Relaxed structures from a DFT study of SiH(NMe2)3 adsorbed on TiN(111), with a full layer of NH in the places of the next N

They can include metastable forms and reference structures, such as a clean host or a free molecule. Learned potentials proposed many of the starting structures, and made any amorphous part.

A slab (C6H31N51O12SiTi48), relaxed in r2SCAN+rVV10 with the first 48 atoms held:
149
Lattice="10.3475 0 0 -5.1737 8.9612 0 0 0 31" pbc="T T F"
O 1.725 0 5
O 6.898 0 5
O -0.862 1.494 5
O 4.311 1.494 5
O 1.725 2.987 5
O 6.898 2.987 5
O -0.862 4.481 5
O 4.311 4.481 5
O -3.449 5.974 5
O 1.725 5.974 5
O -0.862 7.468 5
O 4.311 7.468 5
Ti 3.449 0 5.95
Ti 8.623 0 5.95
Ti 0.862 1.494 5.95
Ti 6.036 1.494 5.95
Ti -1.725 2.987 5.95
Ti 3.449 2.987 5.95
Ti 0.862 4.481 5.95
Ti 6.036 4.481 5.95
Ti -1.725 5.974 5.95
Ti 3.449 5.974 5.95
Ti -4.311 7.468 5.95
Ti 0.862 7.468 5.95
N 0 0 7.17
N 5.174 0 7.17
N 2.587 1.494 7.17
N 7.761 1.494 7.17
N 0 2.987 7.17
N 5.174 2.987 7.17
N -2.587 4.481 7.17
N 2.587 4.481 7.17
N 0 5.974 7.17
N 5.174 5.974 7.17
N -2.587 7.468 7.17
N 2.587 7.468 7.17
Ti 1.725 0 8.389
Ti 6.898 0 8.389
Ti -0.862 1.494 8.389
Ti 4.311 1.494 8.389
Ti 1.725 2.987 8.389
Ti 6.898 2.987 8.389
Ti -0.862 4.481 8.389
Ti 4.311 4.481 8.389
Ti -3.449 5.974 8.389
Ti 1.725 5.974 8.389
Ti -0.862 7.468 8.389
Ti 4.311 7.468 8.389
N 3.449 -0.001 9.611
N 8.623 0 9.61
N 0.862 1.494 9.61
N 6.036 1.493 9.61
N -1.724 2.988 9.61
N 3.449 2.988 9.61
N 0.862 4.482 9.611
N 6.036 4.481 9.61
N -1.724 5.974 9.611
N 3.449 5.974 9.611
N -4.311 7.468 9.611
N 0.862 7.467 9.611
Ti -0.001 0.001 10.834
Ti 5.173 0 10.836
Ti 2.587 1.498 10.833
Ti 7.761 1.495 10.832
Ti 0.002 2.987 10.834
Ti 5.174 2.987 10.831
Ti -2.587 4.481 10.836
Ti 2.587 4.48 10.836
Ti -0.002 5.976 10.84
Ti 5.173 5.975 10.835
Ti -2.584 7.466 10.837
Ti 2.589 7.467 10.837
N 1.725 0 12.047
N -0.862 1.494 12.049
N 4.311 1.495 12.05
N 6.899 2.987 12.047
N 4.31 4.479 12.05
N 6.9 0 12.05
N 1.726 2.988 12.053
N -0.864 4.484 12.054
N -3.447 5.974 12.053
N 1.725 5.974 12.052
N -0.864 7.466 12.059
N 4.311 7.468 12.053
Ti 8.625 0.005 13.287
Ti 0.868 1.499 13.281
Ti 6.043 1.501 13.276
Ti -1.719 2.991 13.278
Ti 3.454 2.987 13.29
Ti 0.867 4.483 13.282
Ti 6.038 4.483 13.275
Ti -1.727 5.981 13.309
Ti 3.449 5.979 13.285
Ti 0.862 7.472 13.287
Ti 6.032 7.469 13.28
Ti -1.721 8.96 13.282
N 0.006 0.005 14.348
N 5.179 0.007 14.348
N 2.589 1.488 14.356
N 7.763 1.496 14.357
N 0 2.988 14.352
N 5.177 2.987 14.358
N 2.588 4.481 14.359
N 7.759 4.476 14.357
N 0.003 5.973 14.362
N 5.173 5.971 14.351
N -2.593 7.472 14.362
N 2.586 7.468 14.358
H 0.018 0.018 15.36
H 5.196 0.048 15.36
H 2.586 1.426 15.368
H 7.753 1.491 15.372
H -0.018 2.991 15.365
H 5.176 2.978 15.372
H 7.729 4.418 15.369
H 2.584 4.476 15.374
H 0.016 5.94 15.377
H 5.169 5.902 15.363
H 2.566 7.45 15.372
H -2.707 7.54 15.37
H -0.986 7.766 16.655
H 5.264 7.45 16.766
H 1.706 2.473 16.946
H -2.414 5.858 16.933
H 3.784 8.37 17.078
H 0.288 1.44 17.176
H 3.799 0.336 17.452
C 4.479 7.627 17.502
H 3.912 6.693 17.633
C -1.365 8.212 17.581
C 1.002 2.083 17.696
N -2.71 7.724 17.848
C -2.741 6.269 17.896
H 0.45 2.944 18.101
H 6.594 5.915 18.094
H -0.656 7.964 18.387
H -2.078 5.862 18.676
N 1.669 1.352 18.75
H 3.461 2.484 18.813
N 5.051 8.072 18.751
Si -3.69 8.622 18.959
H 8.563 0.238 19.432
C 2.645 2.141 19.468
C 4.054 8.385 19.755
H 2.182 3.033 19.908
H 3.429 7.509 19.968
H 3.086 1.556 20.276
H -3.296 8.385 20.379
H 4.534 8.691 20.686

A slab (C6H31N51O12SiTi48), relaxed in r2SCAN+rVV10 with the first 48 atoms held:
149
Lattice="10.3475 0 0 -5.1737 8.9612 0 0 0 31" pbc="T T F"
O 1.725 0 5
O 6.898 0 5
O -0.862 1.494 5
O 4.311 1.494 5
O 1.725 2.987 5
O 6.898 2.987 5
O -0.862 4.481 5
O 4.311 4.481 5
O -3.449 5.974 5
O 1.725 5.974 5
O -0.862 7.468 5
O 4.311 7.468 5
Ti 3.449 0 5.95
Ti 8.623 0 5.95
Ti 0.862 1.494 5.95
Ti 6.036 1.494 5.95
Ti -1.725 2.987 5.95
Ti 3.449 2.987 5.95
Ti 0.862 4.481 5.95
Ti 6.036 4.481 5.95
Ti -1.725 5.974 5.95
Ti 3.449 5.974 5.95
Ti -4.311 7.468 5.95
Ti 0.862 7.468 5.95
N 0 0 7.17
N 5.174 0 7.17
N 2.587 1.494 7.17
N 7.761 1.494 7.17
N 0 2.987 7.17
N 5.174 2.987 7.17
N -2.587 4.481 7.17
N 2.587 4.481 7.17
N 0 5.974 7.17
N 5.174 5.974 7.17
N -2.587 7.468 7.17
N 2.587 7.468 7.17
Ti 1.725 0 8.389
Ti 6.898 0 8.389
Ti -0.862 1.494 8.389
Ti 4.311 1.494 8.389
Ti 1.725 2.987 8.389
Ti 6.898 2.987 8.389
Ti -0.862 4.481 8.389
Ti 4.311 4.481 8.389
Ti -3.449 5.974 8.389
Ti 1.725 5.974 8.389
Ti -0.862 7.468 8.389
Ti 4.311 7.468 8.389
N 3.449 0.001 9.61
N 8.622 0 9.61
N 0.863 1.494 9.61
N 6.035 1.495 9.611
N -1.724 2.987 9.61
N 3.45 2.988 9.612
N 0.864 4.481 9.611
N 6.036 4.481 9.612
N -1.724 5.974 9.61
N 3.449 5.974 9.612
N -4.312 7.468 9.61
N 0.862 7.468 9.61
Ti 5.175 0.002 10.834
Ti 2.588 1.496 10.838
Ti 7.76 1.495 10.833
Ti 0.001 2.989 10.834
Ti 5.174 2.988 10.839
Ti -2.586 4.481 10.834
Ti 2.587 4.481 10.84
Ti 0.002 5.975 10.833
Ti 5.174 5.975 10.837
Ti -2.587 7.465 10.832
Ti 2.586 7.469 10.834
Ti 5.172 8.96 10.832
N -0.864 1.494 12.047
N -0.861 7.467 12.047
N -3.45 8.96 12.046
N 6.898 0.001 12.051
N 4.312 1.496 12.055
N 1.727 2.989 12.055
N 6.898 2.987 12.052
N -0.861 4.481 12.05
N 4.311 4.479 12.057
N -3.449 5.974 12.051
N 1.725 5.974 12.053
N 4.312 7.468 12.052
Ti 3.455 0.003 13.276
Ti 8.623 0.004 13.28
Ti 0.862 1.5 13.276
Ti 6.037 1.495 13.289
Ti -1.726 2.989 13.281
Ti 3.45 2.988 13.305
Ti 0.863 4.482 13.289
Ti 6.039 4.489 13.285
Ti -1.721 5.976 13.28
Ti 3.455 5.981 13.285
Ti -4.306 7.476 13.285
Ti 0.865 7.467 13.281
N -0.001 0.008 14.345
N -2.579 7.47 14.345
N 2.583 1.487 14.352
N 7.761 1.494 14.359
N -0.003 2.986 14.354
N 5.176 2.989 14.362
N -2.586 4.482 14.356
N 2.587 4.484 14.362
N 0 5.975 14.359
N 5.176 5.978 14.359
N 2.588 7.469 14.356
N 0.001 8.958 14.354
H 10.334 0.008 15.359
H 2.518 1.372 15.358
H 7.764 1.478 15.373
H -0.017 2.963 15.368
H 5.201 3.008 15.376
H -2.568 4.456 15.37
H 2.592 4.515 15.376
H -0.016 5.969 15.374
H 5.18 5.984 15.374
H -2.572 7.46 15.358
H 2.556 7.472 15.37
H -0.012 8.935 15.368
H -4.082 7.851 16.615
H 4.082 1.642 16.807
H 1.967 2.862 16.8
H -3.085 5.891 17.195
H 4.065 7.728 17.178
C 3.774 1.146 17.738
H 0.602 2.236 17.74
C 1.686 2.348 17.73
H 4.22 0.151 17.755
N 2.328 1.05 17.826
H 8.291 0.067 17.917
Si -3.703 8.522 17.88
H -1.494 5.726 17.954
C -2.54 6.013 18.134
C 3.889 8.268 18.111
H 4.185 1.726 18.576
H 1.975 2.998 18.569
N -2.631 7.383 18.592
N 5.115 8.88 18.577
H 3.476 7.56 18.844
H -2.955 5.304 18.864
H 9.396 1.462 19.705
H -0.86 7.391 19.737
C -0.219 0.649 19.814
C -1.932 7.617 19.835
H 0.73 1.094 20.118
H -2.026 8.663 20.133
H 9.779 0 20.63
H -2.325 6.994 20.65

A slab (C6H31N51O12SiTi48), relaxed in r2SCAN+rVV10 with the first 48 atoms held:
149
Lattice="10.3475 0 0 -5.1737 8.9612 0 0 0 31" pbc="T T F"
O 1.725 0 5
O 6.898 0 5
O -0.862 1.494 5
O 4.311 1.494 5
O 1.725 2.987 5
O 6.898 2.987 5
O -0.862 4.481 5
O 4.311 4.481 5
O -3.449 5.974 5
O 1.725 5.974 5
O -0.862 7.468 5
O 4.311 7.468 5
Ti 3.449 0 5.95
Ti 8.623 0 5.95
Ti 0.862 1.494 5.95
Ti 6.036 1.494 5.95
Ti -1.725 2.987 5.95
Ti 3.449 2.987 5.95
Ti 0.862 4.481 5.95
Ti 6.036 4.481 5.95
Ti -1.725 5.974 5.95
Ti 3.449 5.974 5.95
Ti -4.311 7.468 5.95
Ti 0.862 7.468 5.95
N 0 0 7.17
N 5.174 0 7.17
N 2.587 1.494 7.17
N 7.761 1.494 7.17
N 0 2.987 7.17
N 5.174 2.987 7.17
N -2.587 4.481 7.17
N 2.587 4.481 7.17
N 0 5.974 7.17
N 5.174 5.974 7.17
N -2.587 7.468 7.17
N 2.587 7.468 7.17
Ti 1.725 0 8.389
Ti 6.898 0 8.389
Ti -0.862 1.494 8.389
Ti 4.311 1.494 8.389
Ti 1.725 2.987 8.389
Ti 6.898 2.987 8.389
Ti -0.862 4.481 8.389
Ti 4.311 4.481 8.389
Ti -3.449 5.974 8.389
Ti 1.725 5.974 8.389
Ti -0.862 7.468 8.389
Ti 4.311 7.468 8.389
N 3.449 0 9.61
N 8.623 0.002 9.611
N 0.862 1.494 9.611
N 6.036 1.494 9.611
N -1.725 2.987 9.612
N 3.449 2.987 9.61
N 0.862 4.48 9.61
N 6.037 4.481 9.611
N -1.724 5.973 9.611
N 3.45 5.974 9.609
N -4.311 7.469 9.61
N 0.862 7.468 9.61
Ti 0.001 0 10.837
Ti 2.585 1.494 10.836
Ti 7.758 1.494 10.837
Ti 0.003 2.989 10.839
Ti 5.178 2.989 10.834
Ti 2.586 4.482 10.832
Ti 7.759 4.48 10.838
Ti 0 5.976 10.835
Ti 5.175 5.977 10.831
Ti -2.585 7.469 10.835
Ti 2.587 7.468 10.831
Ti 0.002 8.96 10.834
N 4.314 1.493 12.046
N 4.315 4.482 12.045
N 1.723 5.976 12.049
N -0.861 7.468 12.05
N 4.314 7.469 12.047
N 1.724 0.001 12.055
N 6.896 0.002 12.052
N -0.86 1.494 12.052
N 1.723 2.987 12.055
N 6.896 2.988 12.059
N -0.86 4.48 12.052
N 6.896 5.973 12.052
Ti 3.45 0 13.278
Ti 8.626 0.004 13.274
Ti 0.869 1.495 13.302
Ti 6.032 1.505 13.299
Ti -1.725 2.99 13.284
Ti 3.444 2.993 13.268
Ti 0.867 4.484 13.292
Ti 6.034 4.481 13.3
Ti -1.716 5.974 13.275
Ti 3.454 5.984 13.268
Ti -4.305 7.47 13.287
Ti 0.866 7.474 13.286
N 2.595 4.488 14.342
N 5.17 0.003 14.358
N 2.593 1.496 14.357
N 7.765 1.49 14.352
N -0.003 2.988 14.359
N 5.163 2.99 14.356
N -2.584 4.484 14.358
N 0.001 5.976 14.361
N 5.171 5.976 14.36
N -2.582 7.465 14.351
N 2.59 7.469 14.354
N 5.171 8.96 14.357
H 2.671 4.534 15.35
H 2.705 1.45 15.366
H 7.777 1.444 15.364
H -0.036 2.972 15.372
H 4.992 2.986 15.359
H -2.573 4.496 15.373
H 0 5.96 15.376
H 5.137 5.989 15.373
H -2.56 7.393 15.362
H 2.59 7.457 15.368
H 5.132 8.948 15.37
H -0.045 8.953 15.371
H 1.92 3.169 16.622
H -3.421 8.715 16.645
H 6.669 2.737 16.701
H 5.85 1.21 16.978
H -0.948 7.934 17.096
H 5.656 4.767 17.195
C 6.065 2.18 17.426
H 1.702 4.752 17.393
C 1.554 3.667 17.523
C 1.816 0.214 17.639
H 1.151 1.077 17.65
H 0.468 3.498 17.581
N 4.832 2.908 17.694
N 3.179 0.61 17.943
C 5.121 4.296 18.028
C -1.112 8.427 18.065
H 4.194 4.847 18.196
H 6.678 2.028 18.33
H -3.735 8.448 18.374
H -0.138 8.718 18.462
Si 3.579 2.138 18.625
N 2.219 3.166 18.703
H -1.533 7.675 18.748
H 5.751 4.4 18.927
C 1.702 3.725 19.933
H 1.798 4.82 19.947
H 4.051 1.965 20.035
H 0.637 3.487 20.058
H 2.242 3.327 20.791

A slab (C6H31N51O12SiTi48), relaxed in r2SCAN+rVV10 with the first 48 atoms held:
149
Lattice="10.3475 0 0 -5.1737 8.9612 0 0 0 31" pbc="T T F"
O 1.725 0 5
O 6.898 0 5
O -0.862 1.494 5
O 4.311 1.494 5
O 1.725 2.987 5
O 6.898 2.987 5
O -0.862 4.481 5
O 4.311 4.481 5
O -3.449 5.974 5
O 1.725 5.974 5
O -0.862 7.468 5
O 4.311 7.468 5
Ti 3.449 0 5.95
Ti 8.623 0 5.95
Ti 0.862 1.494 5.95
Ti 6.036 1.494 5.95
Ti -1.725 2.987 5.95
Ti 3.449 2.987 5.95
Ti 0.862 4.481 5.95
Ti 6.036 4.481 5.95
Ti -1.725 5.974 5.95
Ti 3.449 5.974 5.95
Ti -4.311 7.468 5.95
Ti 0.862 7.468 5.95
N 0 0 7.17
N 5.174 0 7.17
N 2.587 1.494 7.17
N 7.761 1.494 7.17
N 0 2.987 7.17
N 5.174 2.987 7.17
N -2.587 4.481 7.17
N 2.587 4.481 7.17
N 0 5.974 7.17
N 5.174 5.974 7.17
N -2.587 7.468 7.17
N 2.587 7.468 7.17
Ti 1.725 0 8.389
Ti 6.898 0 8.389
Ti -0.862 1.494 8.389
Ti 4.311 1.494 8.389
Ti 1.725 2.987 8.389
Ti 6.898 2.987 8.389
Ti -0.862 4.481 8.389
Ti 4.311 4.481 8.389
Ti -3.449 5.974 8.389
Ti 1.725 5.974 8.389
Ti -0.862 7.468 8.389
Ti 4.311 7.468 8.389
N 3.45 0.001 9.612
N 8.623 0 9.611
N 0.863 1.494 9.61
N 6.035 1.493 9.611
N -1.725 2.987 9.61
N 3.449 2.987 9.611
N 0.862 4.481 9.61
N 6.036 4.48 9.611
N -1.724 5.975 9.61
N 3.449 5.974 9.611
N -4.311 7.468 9.61
N 0.862 7.469 9.612
Ti 0.002 0.001 10.832
Ti 5.175 0.003 10.84
Ti 2.587 1.495 10.837
Ti 7.76 1.493 10.834
Ti 0 2.987 10.831
Ti 5.172 2.985 10.838
Ti -2.584 4.482 10.834
Ti 2.587 4.482 10.835
Ti -0.001 5.975 10.835
Ti 5.173 5.977 10.834
Ti -2.586 7.467 10.835
Ti 2.587 7.468 10.835
N -0.861 1.493 12.047
N 6.898 2.984 12.05
N -3.447 5.976 12.049
N 1.725 0 12.05
N 6.897 0.002 12.055
N 4.313 1.495 12.059
N 1.725 2.987 12.05
N -0.863 4.482 12.05
N 4.308 4.481 12.051
N 1.725 5.975 12.052
N -0.863 7.467 12.053
N 4.311 7.467 12.051
Ti 3.452 0.007 13.284
Ti 0.861 1.498 13.281
Ti 6.04 1.499 13.305
Ti -1.722 2.992 13.276
Ti 3.454 2.989 13.294
Ti 0.86 4.482 13.276
Ti 6.04 4.486 13.27
Ti -1.724 5.98 13.293
Ti 3.45 5.973 13.291
Ti -4.308 7.474 13.282
Ti 0.864 7.469 13.284
Ti 3.452 8.96 13.277
N 7.759 4.478 14.348
N 5.179 5.974 14.344
N 0 0 14.356
N 2.582 1.494 14.356
N 7.768 1.494 14.351
N -0.001 2.986 14.355
N 5.177 2.994 14.361
N 2.585 4.479 14.357
N 0 5.974 14.359
N -2.588 7.47 14.359
N 2.588 7.466 14.357
N 0.001 8.959 14.362
H 2.535 1.48 15.369
H 7.838 1.483 15.362
H -0.01 2.981 15.37
H 5.194 3.086 15.374
H 7.712 4.436 15.36
H 2.518 4.452 15.367
H 0.001 5.961 15.374
H 5.185 5.969 15.356
H -2.586 7.481 15.373
H 2.57 7.466 15.371
H -0.019 8.924 15.376
H 5.17 8.954 15.371
H 6.329 1.673 16.683
H 3.996 4.973 16.782
H 3.96 1.918 16.918
H -2.053 5.455 17.063
H 6.654 6.117 17.096
H 3.973 6.715 17.108
H 7.435 2.762 17.537
C 3.701 5.727 17.513
C 6.507 2.194 17.63
H 2.604 5.709 17.605
C -2.812 5.918 17.712
C 4.128 2.369 17.905
N 5.394 3.085 17.914
H -2.406 6.885 18.044
H 3.301 3.048 18.118
H 6.646 1.427 18.41
H 4.102 1.557 18.649
N 7.195 5.078 18.837
N 4.337 5.471 18.784
Si 5.638 4.386 19.028
H -1.27 4.136 19.087
H 4.374 7.472 19.482
C -2.012 4.722 19.651
C 4.033 6.471 19.785
H -1.503 5.618 20.029
H 2.951 6.529 19.962
H 5.61 3.957 20.456
H -2.329 4.127 20.509
H 4.516 6.224 20.731

The free adsorbate (C6H19N3Si), relaxed in r2SCAN+rVV10:
29
C6H19N3Si
Si 0.089 -0.114 0.672
H 0.364 -0.301 2.125
C -2.544 -0.452 1.366
N -1.5 -0.685 0.391
C -2.007 -1.125 -0.89
H -3.238 0.339 1.046
H -2.112 -0.153 2.321
H -3.135 -1.362 1.532
H -1.186 -1.251 -1.597
H -2.719 -0.403 -1.317
H -2.533 -2.084 -0.798
C 1.061 -2.462 -0.428
N 1.106 -1.015 -0.38
C 2.316 -0.472 -0.958
H 0.144 -2.828 0.036
H 1.914 -2.916 0.096
H 1.084 -2.823 -1.465
H 3.219 -0.84 -0.449
H 2.311 0.615 -0.895
H 2.402 -0.751 -2.016
C 1.228 2.376 1.183
N 0.308 1.568 0.417
C -0.152 2.205 -0.797
H 1.513 1.856 2.099
H 0.768 3.332 1.465
H 2.148 2.607 0.625
H 0.67 2.414 -1.5
H -0.875 1.567 -1.308
H -0.643 3.161 -0.575

A slab (C6H31N51O12SiTi48), relaxed in rev-vdW-DF2 with the first 48 atoms held:
149
Lattice="10.362 0 0 -5.181 8.9737 0 0 0 31.0434" pbc="T T F"
O 1.727 0 5.007
O 6.908 0 5.007
O -0.863 1.496 5.007
O 4.317 1.496 5.007
O 1.727 2.991 5.007
O 6.908 2.991 5.007
O -0.863 4.487 5.007
O 4.317 4.487 5.007
O -3.454 5.982 5.007
O 1.727 5.982 5.007
O -0.863 7.479 5.007
O 4.317 7.479 5.007
Ti 3.454 0 5.958
Ti 8.635 0 5.958
Ti 0.863 1.496 5.958
Ti 6.045 1.496 5.958
Ti -1.727 2.991 5.958
Ti 3.454 2.991 5.958
Ti 0.863 4.487 5.958
Ti 6.045 4.487 5.958
Ti -1.727 5.982 5.958
Ti 3.454 5.982 5.958
Ti -4.317 7.479 5.958
Ti 0.863 7.479 5.958
N 0 0 7.18
N 5.181 0 7.18
N 2.591 1.496 7.18
N 7.772 1.496 7.18
N 0 2.991 7.18
N 5.181 2.991 7.18
N -2.591 4.487 7.18
N 2.591 4.487 7.18
N 0 5.982 7.18
N 5.181 5.982 7.18
N -2.591 7.479 7.18
N 2.591 7.479 7.18
Ti 1.727 0 8.401
Ti 6.908 0 8.401
Ti -0.863 1.496 8.401
Ti 4.317 1.496 8.401
Ti 1.727 2.991 8.401
Ti 6.908 2.991 8.401
Ti -0.863 4.487 8.401
Ti 4.317 4.487 8.401
Ti -3.454 5.982 8.401
Ti 1.727 5.982 8.401
Ti -0.863 7.479 8.401
Ti 4.317 7.479 8.401
N 3.454 0 9.624
N 8.635 0 9.623
N 0.864 1.496 9.624
N 6.045 1.496 9.623
N -1.726 2.993 9.623
N 3.454 2.992 9.623
N 0.864 4.488 9.624
N 6.045 4.488 9.624
N -1.726 5.983 9.624
N 3.454 5.983 9.624
N -4.317 7.479 9.624
N 0.864 7.478 9.624
Ti 2.592 1.5 10.85
Ti 7.773 1.498 10.848
Ti 5.183 2.993 10.847
Ti 0 0.001 10.851
Ti 5.183 0.001 10.851
Ti 0.002 2.992 10.851
Ti -2.589 4.488 10.852
Ti 2.592 4.487 10.851
Ti 0 5.985 10.854
Ti 5.181 5.985 10.851
Ti -2.588 7.478 10.854
Ti 2.593 7.479 10.851
N 1.727 0 12.065
N 6.91 0 12.066
N -0.863 1.496 12.067
N 4.318 1.498 12.065
N 1.729 2.992 12.069
N 6.91 2.993 12.064
N -0.864 4.49 12.069
N 4.317 4.486 12.067
N -3.452 5.984 12.07
N 1.728 5.983 12.068
N -0.863 7.477 12.073
N 4.318 7.479 12.069
Ti 8.636 0.004 13.301
Ti 0.869 1.5 13.298
Ti 6.05 1.503 13.289
Ti -1.723 2.995 13.296
Ti 3.459 2.992 13.306
Ti 0.869 4.487 13.296
Ti 6.047 4.49 13.292
Ti -1.727 5.988 13.318
Ti 3.454 5.987 13.299
Ti -4.318 7.479 13.301
Ti 0.864 7.482 13.302
Ti -1.723 8.972 13.296
N 0.005 0.004 14.377
N 5.187 0.007 14.37
N 2.595 1.491 14.38
N 7.773 1.498 14.383
N 0.001 2.992 14.379
N 5.184 2.992 14.384
N 2.592 4.488 14.385
N 7.771 4.485 14.385
N 0.004 5.982 14.386
N 5.181 5.981 14.379
N -2.593 7.482 14.389
N 2.59 7.48 14.385
H 0.004 0.011 15.398
H 5.204 0.048 15.39
H 2.595 1.434 15.402
H 7.76 1.496 15.407
H -0.017 2.993 15.402
H 5.188 2.987 15.408
H 2.591 4.489 15.409
H 7.744 4.452 15.408
H 0.027 5.938 15.409
H 5.17 5.925 15.4
H -2.654 7.527 15.412
H 2.577 7.468 15.409
H -0.745 7.628 16.71
H 5.564 7.409 16.914
H 1.851 2.543 16.98
H -2.185 5.726 17.203
H 4.032 8.284 17.198
H 4.087 0.244 17.44
H 0.454 1.499 17.359
C -1.086 8.135 17.63
C 4.776 7.598 17.657
C 1.234 2.133 17.806
H 4.249 6.643 17.861
N -2.425 7.675 17.983
C -2.465 6.226 18.149
H 0.736 2.994 18.297
H 6.886 5.895 18.426
H -0.338 7.924 18.426
H 3.839 2.488 18.66
N 2.023 1.376 18.758
H -1.762 5.872 18.933
N 5.347 8.155 18.865
Si -3.383 8.665 19.052
C 3.074 2.149 19.39
H 8.836 0.308 19.497
H 2.665 3.053 19.88
C 4.359 8.508 19.867
H 3.585 1.55 20.158
H 3.758 7.626 20.161
H -2.982 8.475 20.487
H 4.847 8.9 20.771

A slab (C6H31N51O12SiTi48), relaxed in vdW-DF2 with the first 48 atoms held:
149
Lattice="10.6041 0 0 -5.3021 9.1834 0 0 0 31.7688" pbc="T T F"
O 1.768 0 5.124
O 7.069 0 5.124
O -0.883 1.531 5.124
O 4.418 1.531 5.124
O 1.768 3.061 5.124
O 7.069 3.061 5.124
O -0.883 4.592 5.124
O 4.418 4.592 5.124
O -3.535 6.122 5.124
O 1.768 6.122 5.124
O -0.883 7.653 5.124
O 4.418 7.653 5.124
Ti 3.534 0 6.098
Ti 8.837 0 6.098
Ti 0.883 1.531 6.098
Ti 6.186 1.531 6.098
Ti -1.768 3.061 6.098
Ti 3.534 3.061 6.098
Ti 0.883 4.592 6.098
Ti 6.186 4.592 6.098
Ti -1.768 6.122 6.098
Ti 3.534 6.122 6.098
Ti -4.418 7.653 6.098
Ti 0.883 7.653 6.098
N 0 0 7.348
N 5.302 0 7.348
N 2.651 1.531 7.348
N 7.953 1.531 7.348
N 0 3.061 7.348
N 5.302 3.061 7.348
N -2.651 4.592 7.348
N 2.651 4.592 7.348
N 0 6.122 7.348
N 5.302 6.122 7.348
N -2.651 7.653 7.348
N 2.651 7.653 7.348
Ti 1.768 0 8.597
Ti 7.069 0 8.597
Ti -0.883 1.531 8.597
Ti 4.418 1.531 8.597
Ti 1.768 3.061 8.597
Ti 7.069 3.061 8.597
Ti -0.883 4.592 8.597
Ti 4.418 4.592 8.597
Ti -3.535 6.122 8.597
Ti 1.768 6.122 8.597
Ti -0.883 7.653 8.597
Ti 4.418 7.653 8.597
N 3.535 0 9.848
N 8.837 0 9.847
N 0.884 1.531 9.847
N 6.186 1.531 9.847
N -1.767 3.062 9.847
N 3.535 3.062 9.847
N 0.884 4.593 9.848
N 6.186 4.592 9.847
N -1.767 6.123 9.848
N 3.534 6.123 9.847
N -4.418 7.653 9.847
N 0.883 7.653 9.848
Ti -0.001 0.002 11.102
Ti 5.303 0.002 11.103
Ti 2.651 1.535 11.102
Ti 7.954 1.533 11.101
Ti 0.001 3.062 11.103
Ti 5.303 3.062 11.099
Ti -2.65 4.593 11.104
Ti 2.651 4.592 11.103
Ti -0.001 6.125 11.107
Ti 5.301 6.124 11.102
Ti -2.649 7.653 11.105
Ti 2.653 7.653 11.104
N 1.767 0.001 12.343
N 7.07 0 12.345
N -0.884 1.531 12.345
N 4.418 1.532 12.344
N 1.768 3.062 12.347
N 7.07 3.061 12.344
N -0.885 4.594 12.348
N 4.417 4.59 12.344
N -3.534 6.122 12.346
N 1.767 6.122 12.347
N 4.418 7.653 12.346
N -0.885 7.652 12.351
Ti 8.837 0.004 13.616
Ti 0.888 1.534 13.613
Ti 6.19 1.537 13.608
Ti -1.763 3.065 13.613
Ti 3.539 3.063 13.618
Ti 0.888 4.593 13.613
Ti 6.188 4.594 13.605
Ti -1.769 6.128 13.632
Ti 3.534 6.127 13.616
Ti 0.882 7.657 13.616
Ti 6.183 7.654 13.61
Ti -1.766 9.182 13.613
N 0.003 0.003 14.688
N 5.305 0.005 14.688
N 2.653 1.527 14.693
N 7.954 1.532 14.697
N 0 3.062 14.693
N 5.303 3.061 14.696
N 2.652 4.592 14.698
N 7.951 4.59 14.697
N 0.001 6.122 14.7
N 5.301 6.119 14.688
N -2.657 7.655 14.697
N 2.65 7.653 14.697
H 0.009 0.008 15.706
H 5.317 0.028 15.705
H 2.657 1.503 15.712
H 7.945 1.532 15.716
H -0.011 3.067 15.712
H 5.307 3.06 15.716
H 2.651 4.59 15.718
H 7.933 4.567 15.717
H 0.016 6.101 15.719
H 5.3 6.072 15.705
H 2.637 7.648 15.716
H -2.724 7.69 15.715
H -0.947 7.939 17.177
H 5.509 7.514 17.25
H 1.632 2.342 17.384
H -2.28 5.944 17.54
H 3.962 8.312 17.586
H 0.215 1.327 17.706
H 3.862 0.306 17.869
C 4.717 7.619 17.991
H 4.226 6.642 18.117
C -1.355 8.42 18.071
C 0.955 1.98 18.173
N -2.682 7.85 18.383
C -2.619 6.376 18.49
H 0.428 2.855 18.579
H 6.999 5.969 18.719
H -0.628 8.276 18.888
N 1.675 1.268 19.236
H 3.469 2.436 19.22
H -1.921 6.045 19.275
N 5.271 8.098 19.261
Si -3.737 8.733 19.475
C 2.678 2.101 19.91
H 3.518 9.094 19.974
H 2.213 3 20.337
C 4.241 8.324 20.285
H 3.68 7.401 20.48
H 3.15 1.546 20.722
H -3.352 8.534 20.899
H 4.697 8.648 21.221
